Relaxed structures: amorphous SiO2/HfO2 with an oxide layer of 75% In and 25% Y

Each slab has the added oxide between SiO2 below and HfO2 above. Learned potentials melted, quenched and relaxed it. DFT then relaxed only its middle, for up to 12 steps.

A slab (Hf24In6O108Si24Y2), relaxed in r2SCAN:
164
Lattice="10.5 0 0 0 10.5 0 0 0 29" pbc="T T F"
O 8.038 7.598 5.194
O 9.515 9.741 5.217
O 1.297 8.131 5.28
O 1.598 0.231 5.444
O 1.614 5.299 5.397
O 8.597 4.931 5.58
O 2.584 2.646 5.694
O 6.602 9.758 5.673
Si 8.099 9.102 5.824
Si 0.568 9.525 5.777
Si 1.216 6.733 6.12
O 4.185 0.449 6.155
O 0.085 3.268 6.192
Si 1.607 3.85 6.202
Si 8.619 6.443 6.158
Si 2.69 1.112 6.277
O 10.165 6.702 6.56
Si 9.147 3.828 6.655
O 7.977 2.748 6.821
Si 5.559 10.349 6.813
O 8.351 9.051 7.436
O 0.426 9.484 7.404
O 7.773 6.522 7.531
O 2.138 6.81 7.456
O 6.371 1.012 7.56
O 2.039 4.202 7.72
O 2.243 1.185 7.846
O 9.152 0.88 8.021
Si 7.746 1.691 8.017
O 5.19 9.317 8.045
O 9.245 4.48 8.164
Si 9.56 9.828 8.191
Si 2.451 5.575 8.468
Si 8.066 5.465 8.711
O 4.051 5.562 8.714
O 6.657 4.666 8.791
Si 2.204 0.932 9.421
O 7.474 1.981 9.613
O 9.738 9.143 9.637
Si 4.604 9.669 9.55
O 3.033 10.059 9.619
Si 5.287 5.026 9.665
O 1.605 5.838 9.775
O 8.773 6.16 9.972
O 0.738 0.825 10.117
O 2.842 2.227 10.107
O 5.349 0.482 10.152
O 4.875 3.675 10.468
O 4.788 8.465 10.566
Si 6.795 0.947 10.678
O 7.659 10.064 10.799
O 5.524 6.093 10.861
Si 9.037 9.297 11.066
Si 3.541 3.148 11.199
Si 1.911 5.798 11.351
Si 9.329 6.354 11.467
Si 4.676 7.266 11.649
Si 0.251 1.059 11.664
O 2.514 4.323 11.665
O 9.715 2.246 11.842
O 3.071 6.846 11.774
O 0.398 6.104 11.896
O 8.971 7.9 11.852
O 9.984 10.13 12.121
O 6.645 1.5 12.192
O 8.384 5.419 12.348
O 3.863 2.278 12.54
O 1.553 1.061 12.606
O 5.274 7.681 13.068
In 8.224 2.265 13.275
Si 2.65 1.813 13.54
Si 8.289 5.411 13.969
Y 5.585 0.283 14.09
O 7.473 9.59 14.095
O 1.88 3.065 14.224
O 9.038 3.985 14.262
O 6.756 5.06 14.361
O 3.299 0.643 14.48
O 9.496 0.978 14.489
Hf 9.416 9.44 14.489
O 8.592 6.872 14.593
O 6.77 1.997 14.974
Y 6.35 7.465 14.987
In 0.051 2.977 15.181
O 4.224 3.2 15.263
O 0.682 9.239 15.618
O 5.326 9.327 15.762
Hf 5.84 4.042 15.873
O 0.86 4.889 16.091
In 2.182 0.039 16.221
O 5.191 5.923 16.174
In 8.025 0.972 16.337
Hf 2.618 3.796 16.307
O 8.828 9.491 16.415
O 1.627 2.053 16.581
O 9.363 2.438 16.765
O 6.73 4.091 17.703
O 4.039 4.288 17.678
O 6.557 7.569 17.666
Hf 10.336 8.916 17.749
O 6.666 0.39 17.784
O 1.381 7.431 17.841
Hf 5.345 9.278 17.757
O 3.529 10.23 17.753
Hf 0.315 5.628 18.025
O 0.695 0.254 18.06
O 1.597 3.89 18.203
O 9.383 7.042 18.164
Hf 5.268 5.935 18.285
Hf 0.166 2.301 18.356
O 4.168 7.706 18.452
O 9.555 4.26 18.803
O 8.988 9.44 19.217
O 8.92 1.871 19.259
Hf 7.713 3.741 19.437
In 7.812 7.607 19.439
In 2.542 0.447 19.519
O 3.833 2.07 19.528
Hf 7.591 0.422 19.608
Hf 3.012 3.772 19.638
Hf 2.53 7.332 19.561
O 3.913 5.632 19.823
O 6.752 5.652 19.846
O 1.223 5.78 19.927
O 6.322 9.243 19.927
O 1.589 9.09 20.007
O 1.243 2.187 20.065
O 6.568 2.187 20.071
O 2.477 0.415 21.663
O 7.727 0.415 21.668
O 2.474 3.915 21.665
O 7.727 3.914 21.669
O 2.477 7.415 21.662
O 7.729 7.414 21.668
O 5.199 0.415 21.86
O 10.448 0.415 21.856
O 5.197 3.913 21.859
O 10.447 3.916 21.86
O 5.201 7.414 21.859
O 10.448 7.415 21.859
Hf 1.063 2.166 22.147
Hf 1.062 5.666 22.146
Hf 1.064 9.165 22.144
Hf 6.315 9.164 22.149
Hf 6.314 2.165 22.152
Hf 6.314 5.663 22.15
Hf 3.727 0.413 23.249
Hf 3.727 7.413 23.247
Hf 8.98 0.413 23.251
Hf 3.726 3.912 23.25
Hf 8.977 3.914 23.253
Hf 8.978 7.415 23.252
O 2.432 2.166 23.622
O 7.683 2.167 23.627
O 2.431 5.669 23.62
O 7.681 5.666 23.626
O 2.433 9.168 23.619
O 7.683 9.167 23.625
O 4.874 2.164 23.677
O 10.125 2.163 23.673
O 4.872 5.662 23.672
O 10.124 5.665 23.674
O 4.874 9.163 23.672
O 10.126 9.165 23.672

A slab (Hf24In6O108Si24Y2), relaxed in r2SCAN:
164
Lattice="10.5 0 0 0 10.5 0 0 0 29" pbc="T T F"
O 3.55 8.438 5.238
O 6.117 7.909 5.3
O 0.806 8.001 5.433
O 8.722 7.001 5.471
O 2.307 5.9 5.679
O 5.354 0.035 5.897
O 6.654 5.325 5.94
Si 2.321 7.546 5.86
Si 4.986 8.916 5.925
Si 7.18 6.887 6.03
O 6.625 2.439 6.302
Si 10.06 7.42 6.337
Si 6.469 0.862 6.822
O 7.717 10.283 6.766
O 0.992 3.598 6.873
Si 6.401 3.985 6.883
Si 1.484 5.181 6.928
O 0.138 6.085 7.097
O 9.618 8.591 7.388
O 4.889 4.062 7.453
O 7.299 7.582 7.516
O 2.421 7.739 7.475
O 4.834 8.659 7.531
Si 8.091 9.01 7.753
O 7.447 4.266 8.082
Si 1.266 2.675 8.208
O 2.571 5.163 8.154
O 0.709 1.144 8.321
Si 3.432 8.661 8.325
O 2.777 10.134 8.318
O 6.251 1.048 8.447
O 2.889 2.609 8.399
Si 3.678 4.028 8.519
Si 1.562 0.123 9.251
O 7.762 9.515 9.255
O 0.641 3.489 9.459
Si 7.52 4.742 9.62
O 8.899 5.558 9.578
Si 6.857 0.272 9.764
O 3.704 8.226 9.828
O 0.656 9.395 9.754
O 4.084 4.256 10.049
O 6.227 5.592 10.101
O 2.117 0.739 10.623
O 10.369 7.227 10.709
O 5.603 10.315 10.651
O 7.793 1.103 10.783
O 7.758 3.634 10.825
Si 9.549 5.913 11
Si 0.609 3.392 11.067
Si 4.941 5.19 11.055
Si 0.575 8.578 11.138
O 10.024 2.235 11.437
Si 3.547 7.97 11.403
Si 8.416 2.341 11.596
O 0.035 4.79 11.609
O 4.12 6.491 11.597
O 2.047 3.055 11.723
O 1.997 8.171 11.791
Si 2.472 1.496 12.009
O 8.329 6.181 12.036
O 4.078 1.261 12.215
Si 5.059 10.464 12.171
O 10.158 9.253 12.292
O 5.359 4.448 12.389
O 4.291 9.031 12.406
O 6.304 0.027 13.188
O 8.145 2.571 13.197
O 1.661 1.033 13.291
In 8.831 7.782 13.251
Y 7.099 4.576 13.512
O 0.091 6.714 13.856
In 0.156 10.409 14.06
O 8.53 9.565 14.265
O 7.978 6.379 14.563
O 2.886 6.99 14.624
Si 6.978 10.017 14.598
Si 1.285 7.379 14.718
O 1.465 8.976 14.752
O 4.07 0.49 14.876
O 6.128 8.733 15.14
O 5.216 3.919 15.229
In 8.758 2.208 15.493
In 3.713 2.306 15.455
Y 3.803 9.113 15.46
O 7.16 0.799 15.616
O 2.476 3.934 15.623
O 7.772 4.09 15.639
In 3.818 5.48 15.596
Hf 9.387 5.694 15.777
O 10.407 0.945 15.886
O 10.286 3.917 15.902
O 0.646 6.874 16.154
Hf 6.241 3.9 17.038
O 5.416 5.888 16.977
O 5.137 2.173 17.215
Hf 1.337 3.973 17.346
O 8.193 6.312 17.292
In 6.487 7.72 17.299
O 5.092 9.512 17.331
O 2.523 2.035 17.373
O 7.722 2.318 17.549
O 2.71 5.889 17.502
O 2.527 9.177 17.47
O 0.047 9.203 17.644
O 7.713 9.396 17.579
Hf 6.456 0.538 17.76
Hf 0.987 0.555 17.824
Hf 1.174 7.514 18.055
O 0.168 2.542 18.191
O 0.146 5.447 18.158
O 5.079 4.077 18.86
Hf 3.802 2.292 18.997
O 5.001 7.555 18.998
Hf 3.874 9.318 19.023
Hf 8.958 2.236 19.149
Hf 3.995 5.816 19.056
Hf 9.056 9.242 19.077
Hf 8.963 5.962 19.155
O 10.128 0.485 19.316
O 4.986 0.606 19.258
O 2.5 3.971 19.393
O 2.408 0.54 19.473
O 7.649 0.601 19.509
O 8.08 4.112 19.496
O 10.247 7.566 19.469
O 2.533 7.548 19.575
O 7.717 7.561 19.569
O 3.643 2.317 21.198
O 8.892 2.315 21.197
O 3.644 5.806 21.197
O 8.893 5.812 21.196
O 3.646 9.307 21.192
O 8.899 9.309 21.196
O 1.113 2.31 21.388
O 6.364 2.312 21.391
O 1.114 5.809 21.388
O 6.365 5.809 21.393
O 1.119 9.31 21.395
O 6.37 9.308 21.385
Hf 2.23 0.561 21.677
Hf 7.482 0.562 21.673
Hf 2.234 4.061 21.679
Hf 7.482 4.061 21.679
Hf 2.233 7.559 21.675
Hf 7.485 7.559 21.679
Hf 4.896 2.31 22.784
Hf 10.145 2.31 22.782
Hf 4.896 5.808 22.785
Hf 10.147 5.809 22.782
Hf 4.898 9.307 22.777
Hf 10.146 9.309 22.784
O 3.599 0.562 23.148
O 8.847 0.564 23.15
O 3.603 7.56 23.147
O 0.789 0.561 23.206
O 6.04 0.557 23.198
O 0.794 4.057 23.205
O 3.6 4.067 23.158
O 6.044 4.056 23.209
O 8.851 4.067 23.155
O 0.795 7.557 23.205
O 6.045 7.561 23.205
O 8.853 7.562 23.154

A slab (Hf24In6O108Si24Y2), relaxed in r2SCAN:
164
Lattice="10.5 0 0 0 10.5 0 0 0 29" pbc="T T F"
O 10.174 3.996 5.217
O 0.719 6.55 5.285
O 10.313 9.225 5.377
O 7.575 3.194 5.519
O 9.475 1.37 5.608
O 2.319 4.42 5.595
O 6.128 1.006 5.695
Si 0.816 5 5.849
Si 9.132 2.937 5.925
O 4.923 3.544 5.869
Si 0.765 8.012 5.988
O 2.261 8.677 6.048
O 4.152 6.164 6.137
Si 6.217 2.586 6.196
Si 10.264 0.127 6.262
O 5.412 8.695 6.271
O 3.888 0.28 6.448
Si 3.755 4.588 6.368
O 1.303 0.606 6.478
Si 5.433 10.312 6.589
Si 2.505 10.096 6.851
Si 4.936 7.294 7.014
O 0.504 5.069 7.447
O 9.269 3.171 7.529
O 6.242 6.45 7.461
O 0.287 7.834 7.533
O 9.679 10.195 7.725
O 6.409 2.52 7.821
O 3.454 4.271 7.932
O 8.171 8.088 7.882
O 6.099 10.469 8.072
Si 9.75 4.507 8.315
O 4.032 7.667 8.318
Si 9.619 8.668 8.283
O 8.523 5.543 8.441
O 2.544 9.824 8.443
Si 7.463 6.754 8.454
Si 6.594 1.3 8.882
O 3.744 1.909 9.101
O 8.142 1.169 9.302
Si 3.409 3.491 9.341
Si 3.346 8.74 9.355
O 6.788 7.125 9.837
O 1.93 3.436 9.944
O 10.046 4.162 9.869
O 9.836 8.551 9.906
O 4.312 9.827 10.139
Si 4.24 0.936 10.323
O 5.83 1.384 10.313
O 4.382 4.256 10.429
O 2.535 7.938 10.451
O 10.388 1.673 10.607
Si 8.849 1.199 10.741
Si 0.544 3.176 10.688
Si 6.799 6.981 11.418
Si 9.366 8.759 11.449
O 8.661 10.256 11.492
O 8.027 2.293 11.637
O 3.465 1.362 11.653
O 6.484 5.409 11.714
Si 5.047 4.638 11.867
O 8.233 7.636 11.886
O 5.581 7.813 12.056
O 0.729 3.449 12.264
Y 2.615 7.297 12.433
O 5.51 3.219 12.583
O 10.482 8.774 12.635
Si 6.854 2.303 12.715
O 0.978 6.028 12.708
O 4.034 5.468 12.829
O 6.208 0.871 13.15
In 6.033 9.296 13.31
Si 0.738 4.623 13.394
In 4.099 1.196 13.539
O 4.043 9.555 13.766
O 7.612 2.82 14.068
O 9.812 4.429 14.155
O 1.898 4.359 14.539
O 7.499 8.703 14.536
O 7.417 5.404 14.64
In 9.725 9.026 14.557
O 2.678 7.452 14.746
Si 8.371 4.138 14.755
O 2.734 0.924 15.002
In 3.752 5.645 15.053
O 9.164 0.345 15.428
Hf 2.899 9.281 15.474
Hf 7.276 7.082 15.659
O 9.461 7.309 15.729
In 2.269 2.758 15.82
O 4.235 3.758 15.822
O 5.289 6.92 15.84
In 7.534 1.49 15.901
O 0.95 9.543 15.964
O 5.637 0.863 16.077
O 8.407 3.505 16.243
O 0.432 2.365 16.652
Hf 10.368 0.333 17.186
O 3.935 9.268 17.165
O 3.285 2.09 17.635
O 3.405 5.518 17.628
O 7.463 7.498 17.616
Hf 9.863 7.294 17.706
O 8.711 1.617 17.837
Hf 4.739 0.524 17.909
Hf 9.753 3.499 17.936
Hf 4.602 3.84 17.86
O 9.102 5.405 17.902
O 9.375 9.243 17.98
Y 4.885 7.256 18.142
O 6.046 5.148 18.237
O 1.105 6.808 18.315
O 5.86 2.323 18.442
O 0.863 0.774 18.827
O 6.394 10.308 18.805
O 0.987 3.783 19.002
Hf 2.271 5.591 19.325
Hf 7.483 1.69 19.447
Hf 2.232 1.989 19.421
Hf 7.569 5.742 19.356
Hf 7.75 8.906 19.367
O 3.711 0.574 19.715
O 8.47 3.586 19.654
O 3.579 3.788 19.716
O 3.568 7.011 19.84
O 9.014 7.231 19.779
O 6.388 7.351 19.792
O 8.659 0.173 19.977
O 2.387 1.979 21.483
O 7.637 1.981 21.488
O 2.378 5.465 21.486
O 7.628 5.465 21.488
O 2.385 8.969 21.485
O 7.637 8.969 21.486
O 4.912 1.974 21.681
O 10.161 1.971 21.678
O 4.904 5.473 21.687
O 10.155 5.468 21.682
O 4.907 8.97 21.682
O 10.161 8.966 21.674
Hf 3.797 0.224 21.97
Hf 9.048 0.218 21.968
Hf 3.791 3.722 21.973
Hf 9.038 3.718 21.974
Hf 3.791 7.221 21.973
Hf 9.043 7.217 21.971
Hf 1.129 1.97 23.066
Hf 6.379 1.974 23.07
Hf 1.123 5.466 23.07
Hf 6.375 5.471 23.074
Hf 1.127 8.966 23.066
Hf 6.377 8.971 23.068
O 2.419 0.222 23.434
O 7.671 0.223 23.435
O 2.415 3.72 23.444
O 7.665 3.722 23.449
O 2.416 7.219 23.441
O 7.668 7.219 23.439
O 5.231 0.222 23.496
O 10.48 0.216 23.493
O 5.224 3.722 23.502
O 10.473 3.717 23.5
O 5.226 7.226 23.503
O 10.476 7.219 23.498

A slab (Hf24In6O108Si24Y2), relaxed in r2SCAN:
164
Lattice="10.5 0 0 0 10.5 0 0 0 29" pbc="T T F"
O 3.506 0.895 5.138
O 6.03 0.002 5.265
O 0.724 1.404 5.289
O 8.492 1.073 5.366
O 3.828 8.836 5.577
Si 4.524 10.298 5.801
Si 2.151 1.126 6.021
Si 9.848 1.529 6.146
O 1.508 7.546 6.139
Si 7.138 0.727 6.211
O 7.426 4.479 6.194
O 4.62 3.964 6.25
O 1.972 4.996 6.347
O 9.909 5.659 6.429
O 9.697 3.078 6.552
Si 2.565 8.672 6.622
O 1.912 10.171 6.743
O 6.497 2.115 6.782
Si 0.924 6.165 6.813
O 2.488 2.455 6.917
Si 6.124 3.7 6.853
Si 3.104 3.962 6.918
Si 8.919 4.444 6.9
O 4.598 0.019 7.439
O 7.571 10.186 7.395
O 9.974 0.565 7.459
O 3.237 8.404 8.096
Si 8.942 10.105 8.277
O 6.092 4.233 8.397
O 3.309 4.565 8.383
O 0.801 6.593 8.382
O 8.658 4.427 8.519
O 9.435 8.549 8.511
Si 4.135 9.627 8.724
Si 7.271 4.825 9.337
Si 10.44 7.538 9.346
O 2.971 10.468 9.481
O 8.744 0.267 9.73
O 7.177 6.427 9.714
O 5.321 9.462 9.826
Si 3.085 4.091 9.917
O 3.073 2.483 10.044
O 9.601 6.578 10.326
O 0.914 8.326 10.381
O 1.713 4.694 10.527
Si 2.941 1.024 10.675
O 4.372 4.614 10.704
O 6.945 4.231 10.828
Si 8.158 6.979 10.932
O 8.07 8.59 11.067
Si 8.365 10.171 11.177
Si 5.472 10.094 11.345
O 3.233 7.78 11.421
O 1.568 0.898 11.508
O 6.914 0.299 11.595
O 4.252 0.649 11.619
Si 5.619 4.703 11.68
Si 1.635 7.875 11.769
Si 1.337 4.807 12.124
O 5.405 6.266 12.249
O 9.583 10.488 12.193
O 8.003 6.34 12.385
O 1.242 6.444 12.42
O 5.393 8.866 12.416
O 10.452 4.104 12.529
Si 4.424 7.546 12.491
Si 0.657 0.133 12.623
O 1.316 9.119 12.808
O 2.61 4.088 12.854
O 5.648 3.738 12.962
O 0.781 1.02 13.954
O 3.823 7.539 13.975
In 9.399 4.055 14.218
In 7.172 6.743 14.172
In 2.739 2.746 14.346
Si 6.001 3.814 14.559
O 7.507 3.272 14.824
O 5.744 5.388 14.988
O 8.865 5.85 15.048
O 4.838 2.93 15.287
O 5.488 0.113 15.415
Y 3.629 9.363 15.371
O 2.122 4.361 15.531
O 7.666 8.21 15.545
O 2.822 1.088 15.589
Y 3.552 6.123 15.739
O 10.236 3.16 15.888
O 8.895 0.713 15.986
In 0.481 1.034 16.043
Hf 7.279 10.123 16.108
O 2.19 7.982 16.279
O 4.932 7.801 16.468
Hf 4.681 1.519 16.892
In 8.657 6.608 16.889
In 8.434 2.677 17.067
Hf 1.374 3.947 17.335
O 6.672 1.38 17.383
O 3.895 10.208 17.546
O 3.327 2.921 17.64
O 7.355 4.38 17.611
O 0.621 10.174 17.683
O 2.837 5.548 17.754
O 10.345 5.065 17.934
O 0.587 2.191 17.963
O 10.1 7.611 17.954
O 7.033 9.419 17.976
Hf 1.394 8.344 18.066
Hf 5.391 8.204 18.3
O 7.99 6.732 18.911
O 3.424 8.162 18.924
O 8.744 1.661 19.008
O 4.877 1.405 19.223
O 5.313 6.455 19.171
Hf 7.235 0.376 19.43
Hf 0.155 0.73 19.399
Hf 6.915 5.075 19.381
Hf 9.983 6.122 19.531
Hf 3.471 10.295 19.545
Hf 3.53 2.866 19.597
Hf 3.221 6.138 19.586
O 1.366 6.915 19.672
O 2.154 1.427 19.791
O 2.079 4.306 19.944
O 5.123 4.122 20.036
O 5.365 9.526 20.02
O 1.558 9.562 19.961
O 8.836 9.864 20.026
O 8.751 4.526 20.097
O 0.009 5.611 21.65
O 3.494 5.611 21.65
O 6.999 5.61 21.646
O 0.008 0.362 21.653
O 3.503 0.36 21.657
O 7.007 0.361 21.659
O 7.01 3.085 21.847
O 0.002 8.336 21.845
O 7.003 8.335 21.842
O 0.009 3.084 21.852
O 3.506 3.084 21.85
O 3.502 8.335 21.851
Hf 1.757 4.202 22.138
Hf 5.256 4.2 22.131
Hf 8.76 4.199 22.134
Hf 1.752 9.452 22.138
Hf 5.254 9.452 22.141
Hf 8.754 9.452 22.137
Hf 0.008 1.613 23.241
Hf 3.508 1.615 23.241
Hf 7.009 1.617 23.241
Hf 0.002 6.866 23.235
Hf 3.5 6.862 23.235
Hf 7.001 6.865 23.23
O 1.755 0.321 23.613
O 5.257 0.322 23.614
O 8.761 0.322 23.611
O 1.753 5.572 23.612
O 5.249 5.571 23.6
O 8.753 5.574 23.601
O 1.759 2.764 23.668
O 5.26 2.764 23.661
O 8.758 2.765 23.668
O 1.749 8.015 23.665
O 5.254 8.012 23.663
O 8.75 8.014 23.662

A slab (Hf24In6O108Si24Y2), relaxed in r2SCAN:
164
Lattice="10.5 0 0 0 10.5 0 0 0 29" pbc="T T F"
O 4.682 3.587 5.239
O 3.889 1.062 5.324
O 5.248 6.187 5.317
O 7.399 4.626 5.351
O 4.439 8.883 5.413
O 2.062 2.992 5.676
Si 5.783 4.693 5.735
O 0.279 1.008 5.756
O 9.86 3.636 5.927
Si 3.622 2.554 5.962
O 8.658 9.953 6.012
O 9.553 6.292 6.085
Si 5.192 7.603 6.112
Si 4.602 10.347 6.121
Si 0.587 2.57 6.248
O 6.201 0.14 6.288
Si 8.778 4.847 6.252
O 6.732 8.081 6.388
O 0.325 8.695 6.523
Si 10.162 10.208 6.553
Si 7.301 9.563 6.791
Si 10.303 7.266 7.177
O 5.727 4.439 7.327
O 4.367 7.405 7.482
O 3.867 2.398 7.582
O 4.069 10.345 7.666
O 8.222 4.952 7.798
O 1.017 6.368 7.793
O 0.714 2.523 7.864
O 10.142 0.188 8.107
O 9.318 7.638 8.421
O 7.586 9.566 8.394
Si 6.739 4.906 8.485
Si 4.22 1.172 8.608
Si 10.347 1.604 8.875
Si 4.479 6.776 8.955
O 3.208 5.766 9.146
O 5.943 6.155 9.078
Si 1.679 6.325 9.247
O 5.661 1.284 9.408
O 9.038 2.421 9.389
Si 8.365 8.534 9.387
O 6.938 3.949 9.736
O 3.15 1.055 9.812
O 0.669 5.35 10.024
O 1.823 7.795 9.985
O 0.612 1.11 10.198
O 4.416 7.827 10.21
O 7.42 7.676 10.351
O 9.321 9.317 10.438
Si 8.186 3.261 10.485
Si 6.058 1.231 11.004
Si 3.036 8.08 11.061
O 9.066 4.4 11.273
Si 3.277 0.721 11.402
O 7.28 2.268 11.437
Si 10.307 5.461 11.378
O 3.224 9.597 11.581
O 6.703 10.407 11.628
O 9.957 7.023 11.706
Si 0.517 0.726 11.762
O 4.66 1.444 11.849
Si 9.723 8.645 11.871
In 6.575 8.371 12.036
O 2.87 6.909 12.178
O 0.517 9.613 12.184
O 2.014 1.288 12.289
O 9.838 1.52 12.421
O 0.886 4.983 12.499
O 8.55 8.918 12.982
Si 2.112 5.89 13.195
Y 8.06 0.848 13.449
O 5.291 8.066 13.489
O 2.892 4.787 14.019
O 1.202 6.954 14.098
O 7.064 2.456 14.354
Y 1.549 2.994 14.495
O 9.014 6.854 14.657
O 9.913 1.945 15.021
Si 10.456 6.294 15.014
O 7 9.935 14.972
O 3.632 2.324 15.059
O 10.47 4.68 15.091
O 3.381 9.914 15.224
In 5.408 3.323 15.303
O 10.236 9.661 15.328
Hf 5.043 8.563 15.364
In 8.564 3.505 15.471
Hf 8.395 8.626 15.47
O 6.877 4.789 15.615
In 1.696 8.688 15.582
O 3.579 7.272 16.065
O 6.67 7.565 16.136
O 1.567 1.821 16.355
O 0.401 7.046 16.412
Hf 3.441 1.018 16.63
Hf 10.275 0.889 16.726
O 5.35 1.923 16.99
O 8.386 1.88 17.118
O 4.919 4.526 17.236
O 8.611 9.707 17.305
O 5.033 9.762 17.276
O 1.553 9.952 17.314
O 8.768 4.516 17.405
Hf 6.844 5.797 17.369
In 6.822 0.519 17.587
O 1.642 4.961 17.616
Hf 3.468 5.915 17.703
Hf 10.288 5.837 18.026
O 8.429 6.972 17.977
O 5.364 6.833 18.366
O 3.346 2.095 18.489
O 10.41 2.114 18.52
O 2.986 7.538 18.774
Hf 8.569 3.087 18.928
Hf 5.098 3.188 18.879
In 1.645 3.219 18.956
Hf 8.783 8.646 19.046
Hf 4.886 8.655 19.008
O 0.101 7.477 19.112
Hf 1.582 8.955 19.064
O 6.805 1.997 19.207
O 6.851 4.573 19.223
O 6.831 9.5 19.381
O 10.22 4.54 19.548
O 3.522 4.617 19.462
O 3.346 9.913 19.544
O 10.284 9.946 19.506
O 1.582 3.4 21.129
O 5.081 3.399 21.128
O 8.576 3.401 21.131
O 1.592 8.65 21.125
O 5.093 8.649 21.129
O 8.587 8.652 21.125
O 1.584 0.679 21.319
O 5.086 0.678 21.326
O 8.585 0.682 21.322
O 1.586 5.928 21.323
O 5.088 5.929 21.325
O 8.587 5.929 21.324
Hf 3.336 4.816 21.609
Hf 6.835 4.814 21.613
Hf 10.335 4.816 21.611
Hf 3.335 10.065 21.608
Hf 6.836 10.065 21.612
Hf 10.335 10.067 21.604
Hf 1.582 2.151 22.712
Hf 5.082 2.153 22.714
Hf 8.582 2.151 22.715
Hf 1.589 7.403 22.71
Hf 5.09 7.402 22.715
Hf 8.589 7.402 22.712
O 3.33 1.007 23.134
O 6.834 1.005 23.14
O 10.334 1.004 23.136
O 3.331 3.45 23.086
O 6.825 3.447 23.089
O 10.327 3.447 23.085
O 3.337 6.259 23.134
O 6.839 6.255 23.14
O 10.339 6.256 23.139
O 3.34 8.701 23.086
O 6.841 8.698 23.088
O 10.338 8.698 23.078

A slab (Hf24In6O108Si24Y2), relaxed in r2SCAN:
164
Lattice="10.5 0 0 0 10.5 0 0 0 29" pbc="T T F"
O 6.337 0.711 5.244
O 6.951 3.549 5.174
O 4.456 2.57 5.545
O 8.089 6.135 5.5
O 9.718 8.455 5.556
Si 6.037 2.273 5.685
O 7.079 8.586 5.726
O 1.895 8.942 5.708
O 0.237 0.528 5.851
Si 7.242 4.876 6.146
Si 8.378 7.651 6.092
Si 0.393 9.435 6.15
O 2.039 2.406 6.181
O 3.613 6.975 6.236
O 4.548 9.423 6.215
Si 6.135 9.835 6.165
O 5.799 5.492 6.54
Si 3.227 8.515 6.563
O 9.952 2.892 6.672
Si 0.662 1.818 6.757
Si 3.451 2.865 6.8
O 3.433 4.455 7.082
Si 4.321 5.8 7.106
O 6.229 2.314 7.283
O 8.01 4.345 7.491
O 8.595 7.397 7.679
O 6.647 10.227 7.663
O 0.296 9.447 7.763
Si 8.977 3.139 7.955
O 2.76 8.645 8.137
O 3.767 2.085 8.217
Si 6.831 1.205 8.284
O 0.946 1.65 8.368
O 8.358 1.677 8.386
O 4.397 6.359 8.602
Si 1.286 8.733 8.825
O 0.512 7.299 9.001
Si 9.363 7.224 9.114
O 9.885 3.4 9.323
Si 0.676 2.459 9.716
Si 3.589 2.781 9.702
O 6.261 1.504 9.759
O 6.47 8.859 9.823
O 2.045 3.287 9.949
O 8.828 5.899 9.873
O 4.454 4.149 10.032
Si 4.169 5.777 10.113
O 9.054 8.425 10.154
O 1.391 9.526 10.201
O 3.792 1.467 10.58
O 2.709 6.022 10.775
Si 7.792 9.208 10.78
O 0.424 1.399 10.947
O 5.177 6.729 11.024
O 8.354 0.148 11.082
Si 5.637 8.302 11.115
In 7.642 2.046 11.162
O 0.273 5.094 11.357
Si 9.16 5.284 11.36
O 4.447 9.365 11.434
Si 0.97 10.424 11.449
Si 4.002 0.403 11.739
O 8.306 3.937 11.679
Si 1.681 5.576 11.964
O 6.975 8.483 12.088
O 2.436 0.23 12.243
O 8.763 6.284 12.589
O 0.286 9.712 12.714
O 4.906 1.086 12.847
O 2.319 4.313 12.759
O 1.449 6.764 13.071
O 7.328 1.768 13.235
O 5.642 3.738 13.295
Si 5.766 2.199 13.686
Y 6.873 5.513 13.71
Y 9.898 7.765 13.941
Hf 1.616 0.306 14.233
O 2.395 2.164 14.224
Si 1.837 3.663 14.178
O 5.002 6.559 14.326
O 0.191 3.716 14.442
O 10.325 1.044 14.529
In 8.85 2.458 14.467
In 2.957 6.8 14.615
O 2.455 8.958 14.744
O 5.558 1.835 15.233
O 7.694 7.212 15.162
O 8.06 4.206 15.251
O 2.205 4.785 15.349
O 10.261 6.441 15.607
O 5.084 9.615 15.576
O 9.837 9.135 15.801
In 5.798 7.622 15.989
O 8.153 1.044 16.104
O 1.743 0.369 16.276
Hf 0.212 4.691 16.346
Hf 6.202 0.529 16.546
Hf 10.059 0.495 16.537
O 3.61 7.421 16.614
Hf 3.23 9.553 16.651
In 8.781 7.68 16.942
In 7.393 4.214 17.196
O 0.167 2.577 17.258
O 6.324 5.954 17.523
O 6.944 8.967 17.501
O 6.394 2.398 17.714
O 1.22 5.673 17.843
O 9.23 5.033 17.897
O 4.72 10.387 17.976
O 2.011 8.855 18.115
Hf 2.814 6.819 18.425
O 9.923 0.044 18.462
O 9.724 7.668 18.796
O 3.825 5.244 18.971
Hf 0.237 2.164 19.293
O 8.818 2.477 19.3
O 4.428 7.746 19.252
Hf 5.869 9.144 19.294
Hf 10.458 5.757 19.423
Hf 0.549 9.211 19.431
Hf 5.59 5.903 19.457
Hf 6.954 2.254 19.573
O 0.917 3.969 19.892
O 6.657 4.195 19.945
O 6.764 0.333 19.986
O 1.36 0.543 19.989
O 1.43 7.245 19.987
O 6.838 7.491 19.997
O 0.163 2.231 21.61
O 5.412 2.231 21.617
O 0.163 5.731 21.611
O 5.412 5.731 21.617
O 0.164 9.23 21.612
O 5.413 9.23 21.616
O 2.69 2.226 21.812
O 7.938 2.226 21.812
O 2.69 5.726 21.81
O 7.939 5.727 21.811
O 2.691 9.226 21.808
O 7.941 9.225 21.812
Hf 1.578 0.476 22.096
Hf 6.827 0.475 22.101
Hf 1.578 3.976 22.095
Hf 6.827 3.976 22.101
Hf 1.578 7.476 22.094
Hf 6.827 7.476 22.101
Hf 4.163 2.224 23.201
Hf 9.415 2.225 23.196
Hf 4.162 5.725 23.201
Hf 9.414 5.726 23.197
Hf 4.163 9.224 23.2
Hf 9.415 9.224 23.198
O 0.21 0.479 23.568
O 3.018 0.475 23.623
O 5.459 0.478 23.573
O 8.27 0.475 23.624
O 0.21 3.977 23.567
O 3.018 3.977 23.623
O 5.459 3.978 23.575
O 8.27 3.976 23.623
O 0.211 7.478 23.569
O 3.017 7.475 23.622
O 5.458 7.479 23.575
O 8.27 7.475 23.625
